Relaxed structures from a DFT study of these cases:
- interstitial Nb in Al3Nb (I4/mmm)
- Al vacancy in Al3Nb (I4/mmm)
- Nb on Al's site in Al3Nb (I4/mmm)
- interstitial Al in Al3Nb (I4/mmm)
- Nb vacancy in Al3Nb (I4/mmm)
- Al on Nb's site in Al3Nb (I4/mmm)

They can include metastable forms and reference structures, such as a clean host or a free molecule. Learned potentials proposed many of the starting structures, and made any amorphous part.

A periodic cell (Al191Nb65), relaxed in r2SCAN:
256
Lattice="0 0 -17.1583 0 -15.3384 8.5792 -15.3384 0 8.5792" pbc="T T T"
Al 0 -1.917 -15.018
Al 0 -3.834 -12.871
Nb -1.914 -1.913 -12.874
Al -7.672 -0.001 -12.864
Al -3.84 0 -12.865
Al 0 -9.576 -10.754
Al -1.922 -7.664 -10.731
Al 0 -5.753 -10.731
Al -3.837 -5.75 -10.726
Al -5.752 -3.835 -10.724
Al -1.917 -3.836 -10.728
Al -7.667 -1.92 -10.722
Al -3.835 -1.918 -10.724
Al 0 -1.919 -10.727
Al -9.581 -0.005 -10.717
Al -5.754 0 -10.72
Al -1.919 -0.001 -10.724
Nb -3.849 -11.495 -8.567
Nb 0 -11.51 -8.605
Al -5.758 -9.582 -8.574
Al -1.93 -9.578 -8.585
Nb -3.838 -7.667 -8.581
Nb 0 -7.677 -8.589
Al -5.754 -5.751 -8.579
Al -1.918 -5.754 -8.584
Nb -7.667 -3.836 -8.578
Nb -3.835 -3.836 -8.581
Nb 0 -3.84 -8.586
Al -9.58 -1.921 -8.574
Al -5.75 -1.918 -8.578
Al -1.917 -1.923 -8.583
Nb -11.49 -0.008 -8.567
Nb -7.665 -0.001 -8.574
Nb 0 -0.004 -8.582
Al -1.935 -15.328 -6.426
Al -3.847 -13.421 -6.428
Al 0 -13.421 -6.407
Al -5.759 -11.5 -6.429
Al -1.935 -11.514 -6.426
Al -7.672 -9.584 -6.432
Al -3.839 -9.582 -6.432
Al 0 -9.587 -6.439
Al -9.585 -7.666 -6.435
Al -5.755 -7.668 -6.433
Al -1.92 -7.669 -6.438
Al -7.669 -5.752 -6.434
Al -3.837 -5.755 -6.437
Al 0 -5.757 -6.441
Al -11.502 -5.749 -6.437
Al -13.418 -3.835 -6.438
Al -9.583 -3.836 -6.433
Al -5.753 -3.838 -6.435
Al -1.921 -3.842 -6.44
Al -11.499 -1.922 -6.432
Al -7.666 -1.92 -6.432
Al -3.839 -1.922 -6.437
Al 0 -1.93 -6.441
Al -9.579 -0.004 -6.429
Al -5.752 -0.003 -6.431
Al -1.907 -0.018 -6.443
Al 0 -15.335 -4.288
Nb -9.594 -13.421 -4.28
Nb -5.758 -13.421 -4.282
Nb -1.921 -13.421 -4.286
Al -11.495 -11.491 -4.283
Al -7.672 -11.503 -4.285
Al -3.84 -11.504 -4.286
Al 0 -11.507 -4.288
Nb -9.585 -9.583 -4.288
Nb -5.753 -9.586 -4.287
Nb -1.914 -9.591 -4.295
Al -11.5 -7.663 -4.294
Al -7.668 -7.667 -4.29
Al -3.835 -7.671 -4.291
Al 0 -7.67 -4.292
Nb -9.586 -5.75 -4.29
Nb -5.753 -5.754 -4.29
Nb -1.919 -5.756 -4.294
Nb -13.42 -5.748 -4.294
Al -11.503 -3.833 -4.291
Al -7.67 -3.836 -4.29
Al -3.839 -3.841 -4.294
Al 0 -3.845 -4.304
Nb -13.424 -1.913 -4.295
Nb -9.585 -1.918 -4.287
Nb -5.754 -1.921 -4.288
Nb -1.926 -1.931 -4.302
Al -11.498 0 -4.286
Al -7.667 -0.001 -4.285
Al -3.843 -0.013 -4.283
Al 0 -0.017 -4.277
Al -13.416 -7.664 -2.151
Al 0 -5.751 -2.152
Al -1.922 -3.84 -2.151
Al 0 -1.927 -2.174
Al -11.494 -13.421 -2.115
Al -7.67 -13.421 -2.138
Al -3.837 -13.421 -2.142
Al 0 -13.421 -2.145
Al -13.38 -11.462 -2.145
Al -9.581 -11.499 -2.138
Al -5.754 -11.504 -2.141
Al -1.919 -11.502 -2.145
Al -11.489 -9.572 -2.145
Al -7.667 -9.584 -2.142
Al -3.835 -9.586 -2.145
Al 0 -9.584 -2.148
Al -9.58 -7.663 -2.145
Al -5.752 -7.669 -2.145
Al -1.917 -7.667 -2.148
Al -7.669 -5.752 -2.145
Al -3.837 -5.754 -2.147
Al -11.501 -5.75 -2.147
Al -13.421 -3.836 -2.148
Al -9.586 -3.835 -2.145
Al -5.758 -3.841 -2.145
Al -11.503 -1.918 -2.145
Al -7.672 -1.92 -2.142
Al -3.85 -1.932 -2.145
Al -13.42 -0.001 -2.145
Al -9.585 0 -2.141
Al -5.757 -0.005 -2.138
Al -1.959 -0.041 -2.145
Nb -3.83 -15.335 0.006
Al -13.404 -13.421 -0.012
Al -9.577 -13.421 0.014
Al -5.751 -13.421 0.003
Al -1.914 -13.421 -0.002
Nb -11.49 -11.495 0.012
Nb -7.665 -11.502 0.005
Nb -3.83 -11.507 0.006
Nb 0 -11.5 -0.003
Al -13.408 -9.578 -0.006
Al -9.58 -9.582 0.005
Al -5.75 -9.586 0.001
Al -1.917 -9.581 -0.004
Nb -11.501 -7.667 -0.001
Nb -7.667 -7.668 0.001
Nb -3.835 -7.668 -0.002
Nb 0 -7.663 -0.007
Al -13.42 -5.754 -0.004
Al -9.585 -5.751 0
Al -5.754 -5.753 0
Al -1.918 -5.75 -0.004
Nb -11.503 -3.836 -0.002
Nb -7.671 -3.836 0.001
Nb -3.838 -3.837 -0.001
Nb 0 -3.827 -0.009
Al -13.421 -1.923 -0.004
Al -9.588 -1.918 0.001
Al -5.758 -1.921 0.005
Al -1.93 -1.926 -0.006
Nb -7.673 -0.001 0.005
Nb -3.849 -0.008 0.012
Al -3.834 -13.421 2.15
Al 0 -13.421 2.118
Al -5.752 -11.501 2.148
Al -1.907 -11.486 2.136
Al -11.499 -9.582 2.147
Al -7.666 -9.584 2.147
Al -3.839 -9.582 2.142
Al 0 -9.574 2.138
Al -13.418 -7.669 2.141
Al -9.583 -7.668 2.146
Al -5.753 -7.666 2.144
Al -1.921 -7.662 2.139
Al -11.502 -5.755 2.143
Al -7.669 -5.752 2.145
Al -3.837 -5.749 2.143
Al 0 -5.747 2.139
Al -13.417 -3.842 2.139
Al -9.585 -3.838 2.144
Al -5.755 -3.836 2.146
Al -1.92 -3.835 2.141
Al -11.499 -1.922 2.142
Al -7.672 -1.92 2.147
Al -3.839 -1.922 2.147
Al -13.431 -0.018 2.136
Al -9.586 -0.003 2.148
Al -13.403 -15.328 2.153
Al -11.491 -13.421 2.151
Al -7.664 -13.421 2.151
Al -13.403 -11.514 2.153
Al -9.579 -11.5 2.151
Al -5.759 -0.004 2.151
Nb -13.417 -13.421 4.293
Nb -9.581 -13.421 4.297
Nb -5.744 -13.421 4.299
Nb -1.911 -13.421 4.316
Al -11.498 -11.504 4.293
Al -7.667 -11.503 4.294
Al -3.843 -11.491 4.296
Al 0 -11.487 4.302
Nb -13.424 -9.591 4.284
Nb -9.585 -9.586 4.292
Nb -5.754 -9.583 4.291
Nb -1.926 -9.572 4.277
Al -11.503 -7.671 4.288
Al -7.67 -7.667 4.289
Al -3.839 -7.663 4.285
Al 0 -7.659 4.275
Nb -13.42 -5.756 4.285
Nb -9.586 -5.754 4.289
Nb -5.753 -5.75 4.289
Nb -1.919 -5.748 4.285
Al -11.5 -3.841 4.285
Al -7.668 -3.836 4.289
Al -3.835 -3.833 4.288
Nb -13.413 -1.931 4.277
Nb -9.585 -1.921 4.291
Nb -5.753 -1.918 4.292
Al -11.495 -0.013 4.296
Al -11.502 -13.421 6.437
Al -7.668 -13.421 6.441
Nb 0 -13.421 6.434
Al -13.42 -11.502 6.434
Al -9.585 -11.504 6.438
Al -5.757 -11.499 6.441
Al -1.959 -11.462 6.434
Al -11.503 -9.586 6.434
Al -7.672 -9.584 6.437
Al -3.85 -9.572 6.434
Al -13.421 -7.667 6.431
Al -9.586 -7.669 6.434
Al -5.758 -7.663 6.434
Al -11.501 -5.754 6.432
Al -7.669 -5.752 6.434
Al -13.416 -3.84 6.428
Al -9.58 -3.841 6.434
Al -11.489 -1.932 6.434
Al -13.38 -0.041 6.434
Al -3.845 -13.421 6.464
Nb -11.508 -15.335 8.585
Nb 0 -15.332 8.553
Al -13.424 -13.421 8.577
Al -9.587 -13.421 8.582
Al -5.762 -13.421 8.593
Al -1.934 -13.421 8.567
Nb -11.508 -11.507 8.585
Nb -7.673 -11.502 8.584
Al -13.421 -9.581 8.576
Al -9.588 -9.586 8.58
Nb -11.503 -7.668 8.577
Nb -7.671 -7.668 8.58
Al -9.585 -5.753 8.58
Al -13.42 -5.75 8.575
Nb -11.501 -3.837 8.578
Al -13.408 -1.926 8.573
Al -11.504 -13.421 10.729
Al -7.674 -13.421 10.73
Al -13.431 -11.486 10.716
Al -9.586 -11.501 10.727
Al -11.499 -9.582 10.721
Al -13.417 -7.662 10.718
Nb -13.428 -13.421 12.895
Nb -13.413 -9.572 12.856
